Relaxed point defects in BeZnSi2As4 (I-4)

Each is one defect in a periodic cell, named by the atoms that it adds and removes. Nearby atoms may have rearranged, and its site needn't be the most stable one. Unless it was free, the lattice is the bulk crystal's, which may come from another functional.

As in place of one Si atom (As25Be6Si11Zn6, charge -1), relaxed in r2SCAN:
48
Lattice="2.732 -8.196 -5.4069 2.732 8.196 -5.4069 8.196 -2.732 5.4069" pbc="T T T"
Be 5.452 -0.01 -10.787
Zn 5.455 -2.73 -8.129
As 3.947 -1.443 -6.778
As 7.013 1.476 -6.816
As 6.878 -4.048 -6.682
As 9.478 -1.388 -6.718
As 4.037 4.081 -6.712
Si 5.464 -5.462 -5.411
Be 8.205 -2.766 -5.407
As 5.468 0.021 -5.358
Si 10.921 -0.027 -5.421
Be 8.218 2.714 -5.377
As 6.88 -6.909 -4.164
As 4.103 -4.014 -4.131
As 9.529 -4.035 -4.137
As 12.281 -1.451 -4.105
As 9.563 1.397 -4.101
As 6.815 4.012 -4.12
As 4.112 6.897 -4.117
As 6.989 -1.6 -4.016
As 3.9 1.577 -4.024
Si 5.499 -8.168 -2.729
Zn 2.739 -5.456 -2.742
Zn 8.188 -5.47 -2.709
Si 5.52 -2.784 -2.69
Si 10.89 -2.746 -2.706
Zn 2.706 0.003 -2.666
Zn 8.22 -0.038 -2.676
Si 10.925 2.723 -2.696
Si 5.394 2.761 -2.697
Zn 8.186 5.451 -2.716
As 6.758 1.37 -1.351
As 9.625 -6.832 -1.301
As 4.2 -1.368 -1.33
As 9.662 -1.353 -1.256
As 1.267 1.346 -1.261
As 9.63 4.109 -1.299
As 6.774 -4.147 -1.245
Be 10.913 -5.463 -0.004
Si 2.744 -2.726 -0.023
Si 8.215 -2.731 0.008
Be 5.502 0.002 -0.041
Be 10.904 0.052 0.011
Si 8.174 2.738 -0.002
As 9.573 -4.172 1.31
As 6.825 -1.306 1.288
As 9.552 1.311 1.271
Si 8.203 -0.005 2.703

As in place of one Si atom (As49Be12Si23Zn12, charge +1), relaxed in r2SCAN:
96
Lattice="-8.196 -8.196 -5.4069 8.196 -8.196 -5.4069 5.464 -5.464 10.8138" pbc="T T T"
Zn -0.033 -13.634 -8.138
As 1.469 -14.957 -6.763
As -1.437 -12.295 -6.704
As 4.032 -12.307 -6.713
Be -2.743 -13.639 -5.424
Be 2.75 -13.646 -5.389
Si -0.005 -10.921 -5.407
Si 5.462 -10.93 -5.413
Be -2.726 -8.195 -5.407
Be 2.724 -8.196 -5.405
As 4.098 -14.95 -4.11
As 1.375 -12.361 -4.113
As 6.836 -12.366 -4.113
As -6.836 -9.491 -4.122
As -1.375 -9.487 -4.104
As 4.083 -9.497 -4.112
As -4.079 -6.889 -4.111
As 1.379 -6.895 -4.107
As 6.837 -6.9 -4.12
As -1.438 -14.917 -4.044
Zn 2.755 -16.351 -2.678
Si 5.468 -13.657 -2.697
Si 0.016 -13.638 -2.682
Zn -2.73 -10.921 -2.704
Zn 2.728 -10.926 -2.701
Zn 8.225 -10.947 -2.734
Si -5.443 -8.212 -2.726
Si 0.004 -8.192 -2.703
Si 5.444 -8.176 -2.721
Zn -2.719 -5.462 -2.704
Zn 2.734 -5.46 -2.704
As 6.725 -9.631 -1.353
As 4.168 -17.749 -1.296
As 1.296 -15.031 -1.283
As 6.763 -15.039 -1.297
As -1.307 -12.275 -1.29
As 4.161 -12.281 -1.3
As -4.169 -9.571 -1.291
As 1.295 -9.573 -1.297
As -1.297 -6.82 -1.295
As 4.164 -6.818 -1.292
As 1.296 -4.112 -1.297
Be 0 -16.388 0.011
Be 5.464 -16.387 0.001
Si 2.734 -13.656 0.011
Si 8.195 -13.665 -0.003
Be 0.002 -10.922 0.003
Be 5.444 -10.938 0.021
Si -2.727 -8.196 -0.002
Si 2.726 -8.198 -0.003
As 8.194 -8.195 -0.001
Be 0.002 -5.465 -0.001
Si 2.735 -2.737 -0.016
As 1.358 -17.685 1.3
As 6.826 -17.686 1.293
As 4.114 -15.092 1.3
As 9.575 -15.091 1.298
As -4.11 -12.223 1.305
As 1.354 -12.22 1.3
As 6.822 -12.221 1.296
As -1.355 -9.63 1.299
As 4.102 -9.629 1.301
As 1.357 -6.759 1.297
As 4.111 -4.161 1.303
As 9.634 -9.665 1.36
Si 2.73 -16.384 2.701
Si 8.198 -16.39 2.7
Zn 0.004 -13.659 2.705
Zn 5.468 -13.658 2.708
Zn 10.933 -13.665 2.704
Si -2.729 -10.926 2.703
Si 2.73 -10.932 2.707
Si 8.18 -10.945 2.726
Zn 0.005 -8.195 2.703
Zn 5.438 -8.226 2.739
Si 2.734 -5.465 2.698
As 1.436 -15.011 4.112
As 6.9 -15.019 4.11
As -1.435 -12.305 4.11
As 4.033 -12.304 4.112
As 9.5 -12.313 4.114
As 1.434 -9.551 4.108
As 6.9 -9.552 4.124
As 4.022 -6.833 4.118
As 1.432 -4.093 4.107
Si 0.001 -10.929 5.399
Si 5.458 -10.93 5.413
Si 10.922 -10.922 5.401
Be 2.728 -8.198 5.409
Si 5.462 -5.465 5.409
Be 2.741 -2.75 5.388
As 4.089 -9.486 6.706
As 6.841 -6.894 6.708
Si 5.466 -8.196 8.11
As 4.165 -6.824 9.517
Be 5.463 -5.464 10.805

As in place of one Si atom (As49Be12Si23Zn12, atomic moments summing to 0.5 μB), relaxed in r2SCAN:
96
Lattice="-8.196 -8.196 -5.4069 8.196 -8.196 -5.4069 5.464 -5.464 10.8138" pbc="T T T"
Zn -0.014 -13.636 -8.142
As 1.518 -14.91 -6.791
As -1.437 -12.305 -6.706
As 4.044 -12.294 -6.711
As -0.001 -16.387 -5.408
Be -2.754 -13.628 -5.408
Be 2.762 -13.636 -5.401
Si -5.474 -10.914 -5.406
Si -0.006 -10.933 -5.405
Si 5.469 -10.919 -5.418
Be 2.712 -8.209 -5.402
As 4.086 -14.951 -4.101
As 1.375 -12.365 -4.108
As 6.838 -12.367 -4.127
As -6.839 -9.471 -4.102
As -1.378 -9.49 -4.109
As 4.069 -9.5 -4.124
As -4.06 -6.894 -4.134
As 1.375 -6.899 -4.103
As 6.833 -6.909 -4.103
As -1.485 -14.862 -4.021
Zn 2.744 -16.38 -2.675
Si 5.466 -13.652 -2.703
Si -0.017 -13.63 -2.687
Zn -2.731 -10.922 -2.695
Zn 2.73 -10.93 -2.703
Zn 8.207 -10.94 -2.728
Si -5.435 -8.175 -2.721
Si -0.003 -8.198 -2.702
Si 5.435 -8.209 -2.716
Zn -2.723 -5.463 -2.707
Zn 2.736 -5.465 -2.699
As 6.676 -9.665 -1.369
As 4.172 -17.752 -1.278
As 1.275 -15.037 -1.299
As 6.762 -15.032 -1.297
As -1.299 -12.259 -1.269
As 4.15 -12.294 -1.293
As -4.174 -9.567 -1.292
As 1.296 -9.574 -1.293
As -1.3 -6.82 -1.297
As 4.167 -6.822 -1.292
As 1.299 -4.105 -1.294
Be 5.468 -21.845 0.002
Be 5.468 -16.383 0
Si -2.722 -13.664 0.011
Si 2.717 -13.673 -0.002
Si 8.196 -13.659 -0.004
Be -0.001 -10.91 0.02
Be 5.434 -10.947 0.012
Si -2.737 -8.192 -0.001
Si 2.73 -8.197 -0.003
Be 0.003 -5.467 -0.006
As 1.353 -17.691 1.298
As 6.829 -17.672 1.286
As 4.103 -15.098 1.297
As 9.573 -15.087 1.303
As -4.095 -12.231 1.31
As 1.357 -12.219 1.299
As 6.826 -12.222 1.296
As -1.358 -9.614 1.307
As 4.107 -9.627 1.305
As 1.359 -6.757 1.298
As 4.099 -4.147 1.302
As 9.672 -9.721 1.383
Si 2.728 -16.395 2.701
Si 8.197 -16.386 2.705
Zn 0.004 -13.657 2.703
Zn 5.47 -13.663 2.691
Zn 10.933 -13.659 2.711
Si 8.211 -10.958 2.72
Si -2.726 -10.921 2.709
Si 2.736 -10.93 2.705
Zn 0.007 -8.188 2.709
Zn 5.448 -8.208 2.738
Si 2.736 -5.462 2.704
As 1.434 -15.014 4.107
As 6.885 -15.022 4.11
As -1.43 -12.302 4.112
As 4.044 -12.307 4.101
As 9.489 -12.332 4.137
As 6.908 -9.563 4.109
As 1.44 -9.547 4.109
As 4.021 -6.834 4.131
As 1.434 -4.087 4.106
Be 2.747 -13.66 5.389
Si 0.007 -10.924 5.398
Si 5.466 -10.931 5.405
Si 10.923 -10.937 5.413
Be 2.727 -8.193 5.418
Be 8.194 -8.203 5.407
Be 2.751 -2.76 5.406
As 4.094 -9.487 6.704
As 6.851 -6.904 6.708
Si 5.468 -8.194 8.112
As 4.177 -6.811 9.52

As in place of one Si atom (As25Be6Si11Zn6, charge +1), relaxed in HSE06:
48
Lattice="2.732 -8.196 -5.4069 2.732 8.196 -5.4069 8.196 -2.732 5.4069" pbc="T T T"
Zn 5.495 -2.755 -8.145
As 3.984 -1.43 -6.76
As 6.944 1.427 -6.754
As 6.909 -4.094 -6.7
As 9.482 -1.378 -6.702
As 4.013 4.088 -6.703
Si 5.465 -5.468 -5.411
Be 8.207 -2.742 -5.42
As 5.459 -0.002 -5.415
Be 8.212 2.737 -5.38
Si 5.461 5.454 -5.417
As 6.837 -6.902 -4.123
As 4.1 -4.026 -4.123
As 9.55 -4.035 -4.12
As 6.885 -1.471 -4.067
As 12.297 -1.44 -4.139
As 9.562 1.434 -4.12
As 4.04 1.46 -4.062
As 6.832 4.019 -4.124
As 4.097 6.899 -4.133
Si 5.478 -8.215 -2.722
Zn 8.197 -5.471 -2.705
Zn 2.699 -5.449 -2.731
Si 5.45 -2.749 -2.681
Si 10.914 -2.715 -2.728
Zn 2.709 -0.041 -2.675
Zn 8.212 0.028 -2.679
Si 5.488 2.738 -2.684
Si 10.922 2.733 -2.701
Zn 8.194 5.455 -2.705
As 9.644 -6.824 -1.298
As 6.762 -4.112 -1.291
As 4.181 -1.363 -1.279
As 9.639 -1.369 -1.289
As 1.289 1.362 -1.29
As 6.753 1.355 -1.275
As 9.64 4.107 -1.292
Si 8.192 -8.193 -0.014
Be 10.912 -5.475 0.024
Si 8.191 -2.732 0.008
Be 0.003 -0.004 -0.001
Be 5.47 -0.006 0.016
Be 10.921 0.012 -0.007
Si 8.202 2.736 -0.003
As 9.561 -4.178 1.288
As 6.822 -1.298 1.295
As 9.563 1.287 1.286
Si 8.198 -0.004 2.704

As in place of one Si atom (As25Be6Si11Zn6, atomic moments summing to 0.5 μB), relaxed in HSE06:
48
Lattice="2.732 -8.196 -5.4069 2.732 8.196 -5.4069 8.196 -2.732 5.4069" pbc="T T T"
Zn 5.472 -2.745 -8.14
As 3.955 -1.439 -6.77
As 6.975 1.446 -6.779
As 6.893 -4.077 -6.688
As 9.471 -1.376 -6.7
As 4.019 4.094 -6.696
Si 5.455 -5.463 -5.409
Be 8.203 -2.759 -5.411
Be 13.65 -2.736 -5.396
As 5.456 0.007 -5.385
Si 10.92 -0.011 -5.413
Be 8.211 2.722 -5.377
As 6.852 -6.902 -4.144
As 4.098 -4.018 -4.12
As 9.539 -4.035 -4.132
As 12.285 -1.45 -4.12
As 9.556 1.417 -4.108
As 6.824 4.017 -4.123
As 4.098 6.905 -4.127
As 6.938 -1.543 -4.045
As 3.968 1.531 -4.044
Si 5.487 -8.192 -2.727
Zn 2.711 -5.452 -2.729
Zn 8.192 -5.468 -2.702
Si 5.482 -2.763 -2.683
Si 10.897 -2.733 -2.717
Zn 2.707 -0.015 -2.669
Zn 8.206 -0.007 -2.672
Si 10.922 2.725 -2.698
Si 5.442 2.755 -2.693
Zn 8.186 5.459 -2.706
As 9.633 -6.828 -1.289
As 6.758 -4.129 -1.264
As 4.193 -1.365 -1.298
As 9.652 -1.364 -1.268
As 1.269 1.36 -1.276
As 6.743 1.368 -1.305
As 9.636 4.105 -1.294
Be 10.911 -5.468 0.015
Si 2.737 -2.728 -0.009
Si 8.197 -2.733 0.007
Be 5.481 0 -0.005
Be 10.907 0.036 0.005
Si 8.185 2.737 -0.005
As 9.561 -4.176 1.298
As 6.822 -1.3 1.291
As 9.547 1.296 1.278
Si 8.19 -0.001 2.706

As in place of one Si atom (As25Be6Si11Zn6, charge -1), loosely relaxed in HSE06:
48
Lattice="2.732 -8.196 -5.4069 2.732 8.196 -5.4069 8.196 -2.732 5.4069" pbc="T T T"
Zn 5.454 -2.733 -8.136
As 3.952 -1.433 -6.764
As 7.012 1.461 -6.801
As 6.882 -4.061 -6.685
As 9.468 -1.377 -6.711
As 4.024 4.103 -6.703
Si 5.464 -5.459 -5.401
Be 8.2 -2.77 -5.416
Be 13.643 -2.745 -5.384
Si 10.92 -0.022 -5.419
Be 8.217 2.706 -5.374
As 5.47 0.022 -5.347
As 6.884 -6.916 -4.173
As 4.099 -4.012 -4.124
As 9.523 -4.024 -4.141
As 12.279 -1.453 -4.115
As 9.554 1.392 -4.096
As 6.822 4.008 -4.12
As 4.11 6.905 -4.122
As 6.986 -1.603 -4.037
As 3.9 1.575 -4.038
Si 5.501 -8.166 -2.737
Zn 2.73 -5.456 -2.73
Zn 8.186 -5.464 -2.706
Si 5.527 -2.784 -2.695
Si 10.902 -2.754 -2.715
Zn 8.207 -0.05 -2.669
Zn 2.706 0.004 -2.663
Si 5.392 2.759 -2.711
Zn 8.193 5.455 -2.711
As 9.632 -6.836 -1.296
As 4.211 -1.38 -1.325
As 9.675 -1.372 -1.256
As 6.756 1.395 -1.341
As 9.641 4.089 -1.298
As 6.761 -4.143 -1.233
As 1.261 1.354 -1.249
Be 5.505 0.007 -0.05
Be 10.921 -5.465 -0.006
Si 2.749 -2.724 -0.012
Si 8.206 -2.724 0.009
Be 10.905 0.047 0.004
Si 8.18 2.745 0.015
As 9.577 -4.17 1.29
As 6.824 -1.289 1.286
As 9.552 1.296 1.263
Si 8.198 -5.469 2.69
Si 8.206 -0.004 2.704
